Relaxed structures from a DFT study of interstitial H near the interface of Al2O3 on 4H-SiC(0001)

They can include metastable forms and reference structures, such as a clean host or a free molecule. Learned potentials proposed many of the starting structures, and made any amorphous part.

A periodic cell (Al100C150H9O162Si150, charge -1), relaxed in HSE06:
571
Lattice="10.6706 11.0892 0 -11.5242 11.0892 0 0.2194 0.2714 24.2736" pbc="T T T"
C -3.357 11.873 0.135
C 7.737 11.872 0.127
C -0.785 3.072 0.232
C -3.796 3.732 0.215
C -4.624 6.643 0.23
C 0.422 8.197 0.217
C -5.523 9.616 0.19
C 5.571 9.614 0.189
C -1.207 14.157 0.222
C -4.217 14.824 0.223
C -7.253 15.517 0.186
C 3.846 15.515 0.181
C -5.051 17.733 0.232
C -0.002 19.29 0.203
C 0.043 0.083 0.293
C -7.679 7.507 0.277
C 3.416 7.509 0.298
C -2.435 8.898 0.265
C -8.521 10.471 0.273
C 2.579 10.468 0.282
C -0.383 11.163 0.299
C -6.36 12.597 0.324
C 4.737 12.595 0.324
C -2.86 19.99 0.26
C 2.203 2.327 0.374
C 1.278 5.225 0.374
C -1.648 5.967 0.435
C 1.782 13.413 0.37
C 0.854 16.313 0.363
C -2.075 17.057 0.429
Si -2.503 2.507 0.796
Si -6.37 6.18 0.769
Si 4.728 6.182 0.776
Si -4.216 8.388 0.8
Si 6.881 8.389 0.798
Si -5.05 11.343 0.811
Si 6.046 11.34 0.809
Si -2.925 13.598 0.798
Si 5.17 14.347 0.85
Si 0.448 1.831 0.889
Si -3.377 5.435 0.906
Si 1.69 7.005 0.877
Si -7.189 9.201 0.906
Si 3.91 9.2 0.917
Si -10.235 9.89 0.883
Si 0.865 9.886 0.892
Si -2.108 10.667 0.867
Si 8.988 10.669 0.86
Si 0.025 12.916 0.881
Si -5.925 14.35 0.85
Si -3.803 16.528 0.908
Si 1.264 18.095 0.861
Si 2.625 4.045 1.006
Si -1.196 7.688 0.997
Si 3.053 12.15 0.991
Si -8.045 12.152 0.988
Si 2.199 15.133 0.999
Si -0.828 15.818 1.05
Si -1.621 18.78 0.987
Si -0.402 4.729 1.062
C -2.506 2.513 2.729
C -6.371 6.217 2.707
C 4.728 6.218 2.714
C -4.201 8.429 2.718
C 6.898 8.43 2.718
C -5.064 11.378 2.73
C 6.034 11.377 2.729
C -2.931 13.602 2.728
C 0.484 1.797 2.783
C -3.373 5.461 2.791
C 1.741 6.959 2.783
C -1.224 7.697 2.85
C -7.217 9.199 2.779
C 3.883 9.199 2.789
C -10.191 9.919 2.776
C 0.908 9.916 2.782
C -2.083 10.658 2.762
C 9.015 10.661 2.759
C -8.06 12.141 2.832
C 3.039 12.14 2.834
C 0.058 12.884 2.777
C -5.929 14.352 2.756
C 5.168 14.35 2.754
C 2.183 15.106 2.846
C -3.799 16.553 2.793
C 1.314 18.049 2.77
C -1.65 18.788 2.843
C 2.609 4.018 2.853
C -0.387 4.733 2.892
C -0.813 15.822 2.882
Si -1.235 1.295 3.397
Si -2.109 4.226 3.435
Si -5.088 4.989 3.388
Si 3.04 5.752 3.421
Si -2.946 7.195 3.408
Si -5.921 7.941 3.358
Si 5.179 7.941 3.364
Si -8.92 8.684 3.409
Si 2.18 8.683 3.417
Si -0.804 9.432 3.42
Si -3.79 10.154 3.379
Si 7.309 10.154 3.379
Si -6.762 10.904 3.415
Si 4.338 10.904 3.419
Si -9.776 11.64 3.421
Si 1.323 11.639 3.419
Si -1.661 12.384 3.394
Si -4.639 13.11 3.367
Si 6.459 13.109 3.367
Si -7.618 13.872 3.439
Si 3.479 13.872 3.435
Si -2.534 15.316 3.432
Si -5.513 16.079 3.392
Si 2.611 16.842 3.412
Si -3.371 18.286 3.408
Si -1.232 20.523 3.417
Si 0.904 3.504 3.467
Si 0.053 6.47 3.467
Si 0.477 14.592 3.457
Si -0.373 17.56 3.457
C -1.23 1.297 5.297
C 0.909 3.505 5.341
C -2.094 4.24 5.32
C -5.082 4.993 5.285
C 3.041 5.738 5.313
C 0.054 6.467 5.34
C -2.945 7.206 5.297
C -5.927 7.945 5.266
C 5.174 7.944 5.273
C -8.915 8.683 5.301
C 2.185 8.682 5.308
C -0.802 9.434 5.304
C -3.793 10.158 5.276
C 7.307 10.158 5.279
C -6.777 10.903 5.3
C 4.324 10.903 5.303
C -9.769 11.641 5.308
C 1.329 11.64 5.305
C -1.658 12.386 5.292
C -4.646 13.116 5.275
C 6.452 13.115 5.274
C -7.626 13.864 5.321
C 3.471 13.864 5.315
C 0.481 14.594 5.331
C -2.521 15.33 5.316
C -5.508 16.082 5.29
C 2.612 16.828 5.303
C -0.373 17.557 5.332
C -3.37 18.295 5.299
C -1.229 20.525 5.304
Si 0.478 1.78 5.942
Si 2.618 4.01 5.945
Si -0.38 4.738 5.949
Si -3.373 5.483 5.922
Si -6.351 6.228 5.919
Si 4.748 6.227 5.928
Si -1.236 7.706 5.926
Si -4.225 8.438 5.913
Si 6.875 8.438 5.918
Si -7.204 9.176 5.919
Si 3.896 9.176 5.923
Si 0.906 9.915 5.93
Si -2.089 10.66 5.913
Si 9.009 10.661 5.919
Si -5.07 11.391 5.911
Si 6.031 11.391 5.913
Si -8.059 12.135 5.929
Si 3.039 12.135 5.923
Si 0.05 12.869 5.933
Si -2.948 13.608 5.924
Si 8.15 13.607 5.928
Si -5.914 14.357 5.923
Si 5.183 14.357 5.916
Si 2.19 15.099 5.933
Si -0.808 15.828 5.94
Si -3.799 16.572 5.924
Si 1.333 18.051 5.941
Si -1.661 18.797 5.925
Si 0.479 21.004 5.931
Si 1.761 6.96 5.95
C 0.485 1.78 7.825
C 2.619 4.008 7.83
C -0.377 4.739 7.83
C -3.361 5.491 7.801
C 4.749 6.228 7.816
C 1.76 6.953 7.832
C -1.234 7.709 7.799
C -4.228 8.44 7.797
C 6.873 8.441 7.804
C -7.21 9.18 7.812
C 3.892 9.18 7.816
C 0.91 9.909 7.809
C -2.091 10.661 7.793
C 9.008 10.664 7.803
C -5.081 11.389 7.793
C 6.022 11.39 7.797
C -8.059 12.139 7.811
C 3.039 12.138 7.803
C 0.055 12.869 7.813
C -2.952 13.61 7.81
C 8.148 13.611 7.814
C -5.911 14.363 7.81
C 5.187 14.363 7.801
C 2.19 15.096 7.816
C -0.805 15.828 7.82
C -3.789 16.579 7.804
C 4.321 17.318 7.806
C 1.333 18.043 7.822
C -1.658 18.801 7.8
C 0.484 20.998 7.814
Si -0.812 3.006 8.439
Si -1.657 5.991 8.443
Si -4.639 6.715 8.446
Si 0.471 8.184 8.445
Si -2.522 8.935 8.429
Si 8.578 8.937 8.438
Si 2.612 10.419 8.448
Si -0.375 11.137 8.426
Si -3.385 11.879 8.427
Si 7.715 11.883 8.44
Si -6.346 12.635 8.426
Si 4.752 12.634 8.418
Si 1.767 13.371 8.441
Si -1.24 14.095 8.43
Si -7.194 15.59 8.449
Si 3.901 15.591 8.431
Si -2.083 17.082 8.438
Si 3.038 18.544 8.449
Si 0.048 19.271 8.448
Si -0.799 22.226 8.437
Si 1.332 5.228 8.472
Si 3.467 7.457 8.456
Si -5.503 9.666 8.452
Si 5.599 9.668 8.458
Si -8.486 10.42 8.453
Si -9.328 13.373 8.459
Si -4.209 14.87 8.458
Si 6.889 14.872 8.451
Si 0.904 16.319 8.454
Si -5.064 17.805 8.453
C -0.825 2.992 10.315
C -1.641 6.009 10.313
C -4.634 6.711 10.325
C 3.457 7.457 10.349
C 0.476 8.176 10.328
C -2.529 8.942 10.302
C 8.575 8.945 10.313
C 2.609 10.437 10.349
C -0.373 11.125 10.303
C -3.408 11.87 10.312
C 7.693 11.879 10.334
C 4.751 12.65 10.287
C -6.345 12.65 10.295
C 1.772 13.379 10.348
C -1.252 14.082 10.307
C -7.19 15.586 10.345
C 3.902 15.586 10.321
C -2.065 17.1 10.304
C -5.058 17.803 10.332
C 3.028 18.54 10.343
C 0.058 19.259 10.339
C -0.794 22.213 10.317
C 1.331 5.214 10.38
C -5.515 9.66 10.352
C 5.59 9.665 10.361
C -8.487 10.435 10.356
C -9.321 13.383 10.372
C -4.194 14.892 10.375
C 6.9 14.896 10.361
C 0.903 16.303 10.356
Si 0.476 1.769 10.904
Si -0.413 4.732 10.946
Si 4.766 6.234 10.944
Si 0.903 9.891 10.939
Si -2.103 10.658 10.889
Si 9 10.663 10.906
Si 0.047 12.856 10.89
Si -2.965 13.583 10.887
Si 8.13 13.6 10.897
Si -5.894 14.362 10.927
Si 5.2 14.367 10.902
Si 2.201 15.103 10.938
Si -0.836 15.823 10.926
Si 4.337 17.317 10.932
Si 2.635 4.018 10.976
Si -3.315 5.554 11.027
Si 1.747 6.943 10.963
Si -1.244 7.733 10.953
Si -4.227 8.428 10.983
Si 6.878 8.43 10.998
Si -7.222 9.173 10.951
Si 3.88 9.181 10.953
Si -5.12 11.387 10.968
Si 5.977 11.395 10.976
Si -8.028 12.165 10.973
Si 3.063 12.168 10.951
Si -3.735 16.646 11.026
Si 1.327 18.017 10.964
Si -1.665 18.819 10.958
Si 0.482 20.976 10.95
H 0.495 1.721 12.377
H 4.744 6.216 12.433
H 0.072 12.806 12.363
H 4.311 17.289 12.421
O -0.548 4.655 12.525
O -2.036 10.731 12.521
O 9.076 10.74 12.538
O -3.071 13.457 12.538
O -0.938 15.772 12.508
O 1.804 6.929 12.609
O -1.366 7.913 12.602
O -4.197 8.294 12.579
O 6.918 8.299 12.595
O -7.346 9.261 12.599
O 3.771 9.289 12.598
O 0.875 9.701 12.575
O -5.341 11.431 12.593
O 5.745 11.46 12.606
O -7.874 12.255 12.643
O 3.211 12.273 12.627
O 8.008 13.537 12.556
O -5.89 14.289 12.6
O 5.196 14.306 12.568
O 2.361 15.127 12.617
O -3.524 16.838 12.64
O 1.415 17.971 12.625
O -1.767 18.994 12.607
O 0.462 20.77 12.591
O 2.816 4.04 12.663
O -3.121 5.731 12.651
Al -3.003 7.429 13.545
Al -6.839 10.832 13.472
Al 4.223 10.855 13.458
Al 3.622 14.046 13.535
Al -7.452 14.039 13.6
Al -3.411 18.508 13.557
Al -1.741 4.071 13.671
Al 1.956 8.491 13.664
Al -0.979 9.463 13.668
Al -1.978 12.158 13.718
Al 6.471 13.445 13.741
Al -4.584 13.458 13.747
Al -2.105 15.214 13.682
Al 1.595 19.593 13.673
Al -1.35 20.517 13.693
Al 9.137 12.117 13.76
Al 2.124 16.528 13.933
Al 2.584 5.393 14.014
O -0.77 2.598 14.141
O -1.174 13.713 14.113
O -0.659 11.135 14.392
O 10.481 11.109 14.412
O -3.723 14.879 14.498
O -3.367 3.765 14.573
O -2.428 8.905 14.607
O -8.376 10.149 14.585
O 2.68 10.146 14.575
O -3.567 12.121 14.607
O 7.527 12.11 14.6
O -6.356 13.034 14.647
O 4.729 13.112 14.623
O -2.82 19.984 14.61
O 2.808 7.08 14.72
O 3.515 15.514 14.713
O 2.452 18.188 14.724
O 3.989 4.428 14.796
O 0.433 8.831 14.753
O 0.064 19.879 14.782
Al -10.003 11.046 14.883
Al 1.041 11.038 14.881
O 1.576 12.743 14.891
O -9.503 12.76 14.898
O 1.255 4.533 14.972
O 0.856 15.64 14.966
Al 0.701 2.789 15.072
O -1.347 5.189 15.063
O -5.922 10.402 15.084
Al 0.282 13.888 15.065
O -1.715 16.295 15.076
O -3.472 6.811 15.232
O 5.074 10.594 15.162
O -3.85 17.873 15.243
Al -3.162 5.124 15.718
Al -4.429 11.152 15.751
Al 6.676 11.196 15.794
Al -3.562 16.166 15.753
Al 0.119 5.477 15.982
Al -7.261 9.639 16.044
Al -0.26 16.573 16.015
Al 3.733 9.675 16.058
Al -2.97 8.377 16.215
Al 4.312 12.442 16.197
Al -3.351 19.456 16.219
Al -6.766 12.573 16.287
Al 4.016 15.468 16.402
Al 2.758 7.2 16.476
Al -6.913 15.717 16.5
Al 2.426 18.265 16.485
O -0.145 2.39 16.647
O 0.871 6.927 16.575
Al 0.313 8.647 16.572
O -10.494 10.698 16.635
O 0.52 10.7 16.634
O -0.575 13.495 16.638
O 0.566 17.993 16.628
Al -0.03 19.724 16.615
O 4.424 8.146 16.738
O -5.069 15.28 16.671
O 5.8 15.458 16.749
O -6.566 8.015 16.829
O -8.768 8.91 16.842
O 2.202 8.915 16.827
O -3.747 9.995 16.886
O 7.358 10.007 16.88
O -5.11 12.401 16.918
O 5.959 12.478 16.889
H 5.329 6.084 17.001
O -7.603 11.167 16.983
O 3.39 11.167 17.03
O 3.621 13.848 17.105
O -1.795 19.574 17.145
O -1.426 8.486 17.153
O -7.374 13.983 17.203
O -2.26 5.035 17.325
O 3.081 5.585 17.267
O -2.548 16.168 17.339
O 2.849 16.626 17.26
Al 0.267 0.968 17.597
Al -0.226 12.058 17.592
O 0.285 4.72 17.656
O -3.819 7.433 17.714
Al -4.62 13.945 17.725
Al 6.416 14.03 17.688
O -0.017 15.778 17.658
O -4.188 18.56 17.707
Al -1.085 3.551 17.76
Al -9.133 10.483 17.837
Al -1.451 14.67 17.779
Al 1.852 10.431 17.878
Al 5.568 7.535 17.975
O -2.944 13.703 18.131
O 8.093 13.676 18.098
Al -5.473 7.788 18.208
Al 1.814 5.184 18.433
Al -2.483 6.452 18.364
O -9.628 12.228 18.37
O 1.383 12.18 18.42
Al 1.51 16.232 18.431
Al -2.864 17.573 18.364
Al 2.868 13.141 18.537
O -1.471 11.215 18.554
O 9.722 11.195 18.569
Al -8.216 13.278 18.588
O 0.169 20.148 18.625
O 0.542 9.086 18.66
Al 7.054 10.2 18.674
Al -3.972 10.325 18.668
O 5.506 9.364 18.856
O -5.55 9.491 18.892
Al -1.232 9.066 18.971
Al -1.616 20.184 18.959
O -0.466 2.579 19.23
O 2.35 3.582 19.228
O -0.846 13.672 19.238
O 2.004 14.61 19.205
O 2.688 9.95 19.332
O -8.385 10.007 19.337
O -1.308 7.231 19.416
Al -2.358 12.542 19.428
Al 8.707 12.481 19.386
O -5.327 14.533 19.37
O 5.732 14.526 19.357
O -1.699 18.345 19.428
O 5.35 6.405 19.537
O -5.739 6.452 19.519
O 6.925 11.833 19.534
O 4.173 12.224 19.475
O -6.918 12.291 19.49
O -2.929 9.304 19.62
O 8.211 9.318 19.623
Al 4.312 10.387 19.647
O -4.153 11.908 19.559
O 1.639 6.442 19.708
Al -6.78 10.482 19.678
O 1.3 17.507 19.689
O -2.979 5.495 19.779
O -3.382 16.608 19.77
Al 1.368 19.518 19.829
Al -4.637 5.095 19.949
Al 1.745 8.42 19.858
Al -5.035 16.191 19.956
Al 0.997 2.834 20.125
Al 0.635 13.894 20.109
Al 5.493 13.091 20.43
Al -5.595 13.137 20.467
O -7.707 8.135 20.606
O 3.323 8.093 20.66
Al -1.679 6.29 20.927
Al -2.093 17.387 20.923
Al 4.424 6.875 21.027
O -0.914 9.689 20.983
O -1.306 20.772 20.999
Al -6.672 6.886 21.056
O 1.104 12.435 21.075
O -10.016 12.455 21.055
O 0.657 4.175 21.206
O -1.898 12.242 21.221
O 9.172 12.218 21.199
O 0.279 15.243 21.19
Al 1.495 5.812 21.439
Al -2.598 9.181 21.416
Al 8.513 9.182 21.413
O -6.586 10.328 21.445
O 4.496 10.292 21.428
Al 1.082 16.888 21.423
O 1.345 9.129 21.542
Al -0.36 11.333 21.507
Al 10.719 11.348 21.503
O 0.954 20.173 21.519
O 3.41 5.467 21.617
O -7.105 13.645 21.62
O 4.003 13.627 21.606
O 3.004 16.556 21.615
O -0.093 6.85 21.747
O -2.83 7.393 21.715
O -0.496 17.924 21.733
O -3.246 18.484 21.724
O -4.665 5.131 21.788
O -4.313 13.419 21.808
O 6.774 13.408 21.781
O -5.06 16.217 21.796
O -5.375 7.868 21.863
O 5.707 7.851 21.868
O -1.864 4.693 22.027
Al -8.066 9.33 22.042
O 7.25 10.338 21.982
O -3.838 10.356 21.982
O -2.264 15.774 22.016
Al 3.013 9.319 22.056
Al -8.545 12.534 22.135
Al 2.583 12.517 22.133
Al -3.262 12.023 22.394
Al 7.817 12.011 22.381
Al -3.45 3.939 22.517
Al -0.029 8.536 22.536
Al -5.353 9.588 22.498
Al 5.73 9.57 22.493
Al -3.852 15.04 22.529
Al -0.441 19.621 22.511
Al -4.221 6.771 22.573
Al 3.527 15.142 22.617
Al -7.586 15.156 22.625
Al -4.647 17.862 22.572
Al -0.272 4.218 22.749
Al -0.672 15.285 22.727
O -8.341 10.964 23.048
O -7.563 8.063 23.142
O -1.759 9.129 23.143
O 2.772 10.958 23.061
O -2.176 20.232 23.14
O 2.606 2.815 23.195
O 1.213 5.264 23.236
O 3.525 8.075 23.171
O -0.056 11.404 23.162
O -11.144 11.452 23.155
O 2.2 13.891 23.192
O 0.802 16.339 23.225
H -6.167 12.865 23.505
H 4.932 12.862 23.505
H -1.372 6.288 23.621
H -1.804 17.373 23.615
